Relaxed surfaces of KNi6O12 (I4/m)

Miller indices refer to the conventional cell with roughly a = 9.6 Å, c = 8.4 Å. A slab's termination, or an adsorbate's site, needn't be the most stable one. Unless it was free, the lattice is the bulk crystal's, which may come from another functional.

A (100) slab (6 K, 36 Ni and 72 O atoms, net moment 5.9 μB), relaxed in r2SCAN:
114
Lattice="8.4561 0 0 0 9.4955 0 0 0 29.8033" pbc="T T F"
K 7.046 0.043 7.913
O 1.407 3.012 8.182
O 4.231 3.015 8.184
O 7.045 2.975 8.179
O 0 5.043 8.971
O 2.816 5.042 8.994
O 5.639 5.04 8.997
Ni 0.002 3.219 9.322
Ni 2.818 3.207 9.32
Ni 5.636 3.215 9.324
Ni 1.409 6.175 9.273
Ni 4.225 6.174 9.277
Ni 7.05 6.164 9.286
O 2.82 7.413 9.292
O 5.647 7.427 9.282
O 8.445 7.428 9.28
O 0 1.394 9.72
O 2.821 1.387 9.713
O 5.635 1.396 9.723
O 1.415 3.245 10.58
O 4.22 3.258 10.601
O 7.049 3.257 10.579
Ni 1.413 1.381 10.946
O 1.411 9.022 10.856
O 4.227 9.024 10.87
O 7.045 9.033 10.851
Ni 4.223 1.386 10.951
Ni 7.048 1.399 10.963
Ni 0 7.859 11.112
Ni 2.817 7.857 11.107
Ni 5.639 7.86 11.11
O 1.4 6.636 11.2
O 4.232 6.614 11.212
O 7.051 6.639 11.206
O 0.005 1.6 12.128
O 2.815 1.61 12.122
O 5.636 1.615 12.129
K 2.545 4.693 12.524
K 5.905 4.693 12.528
O 2.816 7.91 12.965
O 5.639 7.913 12.963
O 0.001 7.982 12.962
Ni 0 1.57 13.967
Ni 2.819 1.574 13.964
Ni 5.636 1.575 13.965
O 1.403 2.814 13.995
O 4.227 2.834 13.977
O 7.054 2.813 13.993
Ni 1.411 8.074 14.125
Ni 4.227 8.074 14.124
Ni 7.046 8.074 14.124
O 1.415 0.412 14.212
O 4.227 0.413 14.187
O 7.041 0.413 14.21
O 1.404 6.223 14.432
O 4.229 6.21 14.42
O 7.051 6.222 14.433
O 2.824 8.021 15.371
O 5.633 8.021 15.371
O 8.455 8.033 15.384
O 0.001 4.334 15.616
O 2.813 4.335 15.591
O 5.643 4.335 15.593
Ni 0.001 6.169 15.679
Ni 2.817 6.169 15.678
Ni 5.638 6.169 15.679
O 0.001 1.914 15.826
O 2.825 1.934 15.808
O 5.63 1.934 15.81
Ni 1.409 3.174 15.84
Ni 4.228 3.178 15.837
Ni 7.048 3.172 15.838
O 1.412 6.334 16.839
O 4.227 6.261 16.841
O 7.046 6.33 16.84
K 1.683 0.055 17.279
K 6.779 0.054 17.275
O 1.413 3.138 17.681
O 4.223 3.148 17.675
O 7.048 3.133 17.675
O 2.828 7.607 18.603
O 5.633 7.605 18.597
O 8.452 7.629 18.591
Ni 1.411 6.387 18.696
Ni 4.228 6.384 18.691
Ni 7.045 6.384 18.693
Ni 5.636 3.349 18.84
Ni 0.005 3.362 18.852
Ni 2.815 3.366 18.857
O 0.001 5.219 18.934
O 2.817 5.221 18.947
O 5.639 5.21 18.953
O 0.008 1.49 19.203
O 2.813 1.502 19.224
O 5.635 1.491 19.225
O 1.407 3.36 20.09
O 4.228 3.353 20.083
O 7.049 3.352 20.081
Ni 1.41 1.541 20.483
Ni 4.226 1.529 20.481
Ni 7.048 1.533 20.479
O 1.408 6.83 20.512
O 4.239 6.815 20.524
O 7.037 6.817 20.521
Ni 0.003 8.069 20.527
Ni 2.819 8.068 20.53
Ni 5.634 8.08 20.517
O 1.412 9.201 20.81
O 4.228 9.201 20.832
O 7.045 9.203 20.806
O 2.821 1.735 21.622
O 8.453 1.733 21.62
O 5.639 1.772 21.625
K 5.638 4.705 21.89

A (100) slab (6 K, 36 Ni and 72 O atoms, net moment 6 μB), relaxed in r2SCAN with the first 43 atoms held:
114
Lattice="8.4561 0 0 0 9.4955 0 0 0 29.3956" pbc="T T F"
O 0 1.613 12.119
O 2.815 1.641 12.12
O 5.641 1.641 12.12
K 2.533 4.748 12.528
K 5.923 4.748 12.528
O 0 7.882 12.937
O 2.815 7.855 12.935
O 5.641 7.855 12.935
Ni 0 1.577 13.961
Ni 2.819 1.58 13.96
Ni 5.637 1.58 13.96
O 1.403 2.825 13.995
O 4.228 2.844 13.981
O 7.053 2.825 13.995
O 4.228 0.409 14.141
Ni 1.409 8.063 14.108
Ni 4.228 8.062 14.105
Ni 7.047 8.063 14.108
O 1.413 0.408 14.168
O 7.043 0.408 14.168
O 4.228 6.201 14.431
O 1.403 6.215 14.45
O 7.053 6.215 14.45
O 0 8.042 15.372
O 2.825 8.028 15.353
O 5.632 8.028 15.353
O 2.815 4.34 15.635
O 5.641 4.34 15.635
O 0 4.339 15.662
Ni 0 6.181 15.698
Ni 2.819 6.18 15.695
Ni 5.637 6.18 15.695
O 0 1.904 15.822
O 2.825 1.923 15.808
O 5.632 1.923 15.808
Ni 1.409 3.167 15.843
Ni 4.228 3.171 15.842
Ni 7.047 3.167 15.843
O 1.413 6.388 16.868
O 4.228 6.361 16.867
O 7.043 6.388 16.868
K 1.695 0 17.276
K 6.761 0 17.276
K 1.775 0.045 7.971
K 6.681 0.045 7.971
O 1.417 2.944 8.146
O 7.039 2.944 8.146
O 4.228 2.985 8.157
O 0 5.037 8.913
O 2.814 5.04 8.933
O 5.642 5.04 8.933
Ni 1.405 6.168 9.227
Ni 4.228 6.168 9.229
Ni 7.051 6.168 9.227
O 2.821 7.426 9.232
O 5.635 7.426 9.232
O 0 7.453 9.206
Ni 0 3.21 9.288
Ni 2.821 3.222 9.301
Ni 5.635 3.222 9.301
O 0 1.39 9.695
O 2.838 1.42 9.733
O 5.618 1.42 9.733
O 1.402 3.275 10.554
O 4.228 3.297 10.583
O 7.054 3.275 10.554
O 1.417 9.041 10.839
O 7.039 9.041 10.839
O 4.228 9.038 10.863
Ni 1.41 1.414 10.953
Ni 4.228 1.416 10.963
Ni 7.046 1.414 10.953
O 1.399 6.642 11.144
O 7.057 6.642 11.144
Ni 0 7.868 11.08
Ni 2.819 7.859 11.086
Ni 5.637 7.859 11.086
O 4.228 6.613 11.165
O 1.413 3.114 17.688
O 4.228 3.132 17.689
O 7.043 3.114 17.688
O 0 7.608 18.631
O 2.824 7.586 18.649
O 5.632 7.586 18.649
Ni 1.411 6.36 18.721
Ni 4.228 6.359 18.72
Ni 7.046 6.36 18.721
Ni 0 3.337 18.863
Ni 2.82 3.341 18.868
Ni 5.636 3.341 18.868
O 0 5.191 18.933
O 2.817 5.192 18.948
O 5.639 5.192 18.948
O 0 1.465 19.214
O 2.819 1.476 19.234
O 5.637 1.476 19.234
O 1.406 3.326 20.098
O 4.228 3.326 20.101
O 7.05 3.326 20.098
Ni 1.411 1.503 20.486
Ni 4.228 1.498 20.488
Ni 7.045 1.503 20.486
O 1.407 6.782 20.537
O 4.228 6.78 20.541
O 7.049 6.782 20.537
Ni 0 8.025 20.552
Ni 2.822 8.023 20.557
Ni 5.634 8.023 20.557
O 1.412 9.16 20.817
O 4.228 9.157 20.844
O 7.044 9.16 20.817
O 0 1.672 21.625
O 2.817 1.677 21.625
O 5.639 1.677 21.625

A (110) slab (4 K, 24 Ni and 48 O atoms, net moment 4 μB), relaxed in r2SCAN with the first 32 atoms held:
76
Lattice="7.9347 0 0 -3.4288 7.1556 0 0 0 28.9887" pbc="T T F"
O 6.304 1.027 11.989
O -0.115 3.399 12.009
O 1.391 5.79 12.009
O 1.02 1.016 12.097
O 2.522 3.408 12.12
O 4.03 5.796 12.097
O 3.603 1.058 12.586
O 5.109 3.449 12.586
O -1.309 5.821 12.567
Ni 5.18 1.735 13.266
Ni -1.25 4.119 13.268
Ni 0.251 6.503 13.268
O 5.158 0.09 14.173
O 6.654 2.465 14.173
O 0.244 4.843 14.176
K 1.35 2.143 14.494
K 3.156 5.012 14.494
O 4.262 2.313 14.812
O -2.148 4.691 14.816
O -0.653 7.066 14.816
Ni 4.254 0.652 15.721
Ni 5.756 3.037 15.721
Ni -0.674 5.421 15.723
O 5.815 1.335 16.421
O -0.603 3.707 16.403
O 0.903 6.098 16.403
O 0.476 1.359 16.891
O 1.984 3.747 16.868
O 3.486 6.139 16.891
O 3.115 1.365 16.98
O 4.621 3.756 16.98
O -1.798 6.129 17
K 1.014 1.028 7.88
O 3.702 0.993 8.062
O 5.244 3.36 8.057
O -1.22 5.771 8.063
Ni 5.001 1.837 9.019
Ni -1.419 4.236 9.02
Ni 0.109 6.594 9.032
O 5.147 0.106 9.624
O 6.654 2.473 9.618
O 0.202 4.853 9.631
O 7.68 0.164 10.171
O 1.245 2.547 10.176
O 2.737 4.935 10.174
O 2.375 0.172 10.292
O 3.888 2.554 10.332
O 5.378 4.933 10.322
Ni -0.289 1.846 11.021
Ni 1.218 4.23 11.019
Ni 2.719 6.617 11.011
Ni 4.028 4.127 11.249
Ni 2.53 1.739 11.251
Ni -2.401 6.505 11.251
Ni 6.907 0.651 17.737
Ni 0.478 3.028 17.739
Ni 1.975 5.416 17.738
Ni 1.787 0.538 17.978
Ni 3.288 2.926 17.97
Ni 4.795 5.31 17.968
O -0.872 2.223 18.667
O 0.618 4.601 18.657
O 2.131 6.984 18.697
O 1.769 2.22 18.814
O 3.261 4.609 18.813
O -3.174 6.991 18.818
O 4.304 2.302 19.357
O -2.148 4.683 19.371
O -0.641 7.049 19.364
Ni 4.397 0.562 19.957
Ni 5.925 2.919 19.969
Ni -0.495 5.319 19.97
O 5.726 1.384 20.926
O -0.738 3.796 20.932
O 0.804 6.163 20.926
K 3.492 6.128 21.109
